Relaxed surfaces of Sn2GaBr5 (Cmcm)

Miller indices refer to the conventional cell with roughly a = 5.9 Å, b = 13.3 Å, c = 14.8 Å. A slab's termination, or an adsorbate's site, needn't be the most stable one. Unless it was free, the lattice is the bulk crystal's, which may come from another functional.

A (001) slab (10 Br, 2 Ga and 4 Sn atoms), relaxed in r2SCAN with the first 6 atoms held:
16
Lattice="5.9486 0 0 2.9743 6.7061 0 0 0 27.4909" pbc="T T F"
Sn 5.949 1.903 11.877
Br 2.974 2.025 11.981
Br 2.974 5.985 12.721
Br 5.949 2.768 14.77
Ga 2.974 3.519 14.77
Br 2.974 5.985 16.819
Ga 5.949 3.128 7.312
Br 2.974 3.734 7.274
Br 5.949 0.731 9.1
Br 5.949 4.654 9.76
Sn 2.974 4.739 9.889
Br 2.974 2.128 17.663
Sn 5.949 2.088 17.772
Br 5.949 4.748 19.257
Sn 2.974 4.955 19.319
Br 5.949 0.832 20.317

A (001) slab (20 Br, 4 Ga and 8 Sn atoms), relaxed in r2SCAN:
32
Lattice="5.9486 0 0 0 13.4122 0 0 0 29.5398" pbc="T T F"
Ga 0 3.145 7.414
Br 2.974 3.888 7.352
Br 0 0.726 9.076
Br 2.974 7.47 9.256
Br 0 4.656 9.909
Sn 2.974 4.806 9.972
Br 2.974 11.344 10.17
Sn 0 11.457 10.157
Sn 0 1.929 11.828
Br 0 8.83 11.818
Br 2.974 1.969 11.909
Sn 2.974 8.602 11.852
Br 0 12.624 12.622
Br 2.974 6.013 12.888
Ga 2.974 3.554 14.519
Br 0 2.87 14.578
Br 2.974 9.576 14.962
Ga 0 10.261 15.021
Br 0 12.719 16.652
Br 2.974 5.918 16.917
Br 0 8.676 17.631
Sn 0 1.896 17.688
Br 2.974 2.124 17.722
Sn 2.974 8.635 17.712
Br 0 4.638 19.37
Sn 2.974 4.751 19.382
Br 2.974 11.362 19.631
Sn 0 11.512 19.568
Br 0 0.763 20.284
Br 2.974 7.432 20.464
Ga 2.974 9.851 22.125
Br 0 10.594 22.187

A (100) slab (40 Br, 8 Ga and 16 Sn atoms), relaxed in r2SCAN with the first 32 atoms held:
64
Lattice="13.4122 0 0 0 15.2598 0 0 0 23.2029" pbc="T T F"
Sn 8.609 0.922 10.114
Br 2.025 1.026 10.114
Br 5.985 1.766 10.114
Ga 3.519 3.815 10.114
Br 9.474 3.815 10.114
Br 5.985 5.864 10.114
Br 2.025 6.604 10.114
Sn 8.609 6.708 10.114
Sn 4.803 8.552 10.114
Br 11.388 8.656 10.114
Br 7.427 9.396 10.114
Br 3.938 11.445 10.114
Ga 9.894 11.445 10.114
Br 7.427 13.494 10.114
Br 11.388 14.234 10.114
Sn 4.803 14.338 10.114
Sn 1.903 0.922 13.089
Br 8.731 1.026 13.089
Br 12.691 1.766 13.089
Br 2.768 3.815 13.089
Ga 10.225 3.815 13.089
Br 12.691 5.864 13.089
Br 8.731 6.604 13.089
Sn 1.903 6.708 13.089
Sn 11.509 8.552 13.089
Br 4.682 8.656 13.089
Br 0.721 9.396 13.089
Ga 3.188 11.445 13.089
Br 10.644 11.445 13.089
Br 0.721 13.494 13.089
Br 4.682 14.234 13.089
Sn 11.509 14.338 13.089
Br 2.725 3.815 7.349
Ga 10.067 3.815 7.34
Ga 3.345 11.445 7.34
Br 10.687 11.445 7.349
Sn 1.891 0.941 7.379
Br 8.822 0.957 7.375
Sn 1.891 6.689 7.379
Br 8.822 6.673 7.375
Br 4.59 8.587 7.375
Sn 11.521 8.571 7.379
Br 4.59 14.303 7.375
Sn 11.521 14.319 7.379
Br 12.658 1.762 7.548
Br 12.658 5.868 7.548
Br 0.755 9.392 7.548
Br 0.755 13.498 7.548
Br 5.951 1.762 15.655
Br 5.951 5.868 15.655
Br 7.461 9.392 15.655
Br 7.461 13.498 15.655
Sn 8.597 0.941 15.824
Br 2.116 0.957 15.828
Br 2.116 6.673 15.828
Sn 8.597 6.689 15.824
Sn 4.815 8.571 15.824
Br 11.296 8.587 15.828
Sn 4.815 14.319 15.824
Br 11.296 14.303 15.828
Ga 3.361 3.815 15.862
Br 9.431 3.815 15.854
Br 3.981 11.445 15.854
Ga 10.051 11.445 15.862

A (110) slab (20 Br, 4 Ga and 8 Sn atoms), relaxed in r2SCAN with the first 12 atoms held:
32
Lattice="7.3361 0 0 0 15.2598 0 0 0 23.5138" pbc="T T F"
Sn 6.664 0.922 9.81
Sn 6.664 6.708 9.81
Br 0.118 3.815 10.16
Ga 0.502 11.445 10.33
Br 1.868 8.656 10.936
Br 1.868 14.234 10.936
Br 5.569 1.026 12.578
Br 5.569 6.604 12.578
Ga 6.935 3.815 13.183
Br 7.319 11.445 13.354
Sn 0.773 8.552 13.704
Sn 0.773 14.338 13.704
Br 0.542 1.01 7.347
Br 0.542 6.62 7.347
Ga 1.78 3.815 7.844
Br 2.344 11.445 8.108
Sn 3.081 8.564 8.441
Sn 3.081 14.326 8.441
Br 4.169 1.759 8.921
Br 4.169 5.871 8.921
Br 5.535 9.402 9.389
Br 5.535 13.488 9.389
Br 1.902 1.772 14.125
Br 1.902 5.858 14.125
Br 3.268 9.389 14.593
Br 3.268 13.501 14.593
Sn 4.356 0.934 15.073
Sn 4.356 6.696 15.073
Br 5.093 3.815 15.406
Ga 5.657 11.445 15.67
Br 6.895 8.64 16.167
Br 6.895 14.25 16.167
